Relaxed crystal structures

LuCoTe (F-43m), relaxed in r2SCAN:
{"group": "F-43m", "cell": {"a": 6.162}, "sites": [["Lu", "4a", 0, 0, 0], ["Te", "4b", 0.5, 0.5, 0.5], ["Co", "4c", 0.25, 0.25, 0.25]]}

Lu7Ir5Te8 (Amm2), relaxed in r2SCAN:
{"group": "Amm2", "cell": {"a": 4.508, "b": 17.99, "c": 12.678}, "sites": [["Lu", "4d", 0, 0.2426, 0], ["Lu", "2a", 0, 0, 0.5024], ["Lu", "4e", 0.5, 0.12, 0.245], ["Lu", "4e", 0.5, 0.1223, 0.7663], ["Te", "2a", 0, 0, 0.2509], ["Te", "2a", 0, 0, 0.7557], ["Te", "4d", 0, 0.2505, 0.2524], ["Te", "4e", 0.5, 0.1254, 0.5027], ["Te", "4e", 0.5, 0.1266, 0.0039], ["Ir", "4e", 0.5, 0.2583, 0.1361], ["Ir", "2b", 0.5, 0, 0.6286], ["Ir", "4d", 0, 0.1293, 0.3784]]}

Lu2RuTe2 (I-42d), relaxed in r2SCAN:
{"group": "I-42d", "cell": {"a": 6.29, "c": 12.609}, "sites": [["Ru", "4a", 0, 0, 0], ["Te", "8d", 0.2486, 0.25, 0.125], ["Lu", "8d", 0.7352, 0.25, 0.125]]}

Lu4As2Te3 (Immm), relaxed in r2SCAN:
{"group": "Immm", "cell": {"a": 4.122, "b": 20.944, "c": 5.887}, "sites": [["Lu", "4g", 0, 0.3958, 0], ["Lu", "4g", 0, 0.2061, 0], ["Te", "2c", 0.5, 0.5, 0], ["Te", "4h", 0, 0.3971, 0.5], ["As", "4h", 0, 0.1992, 0.5]]}
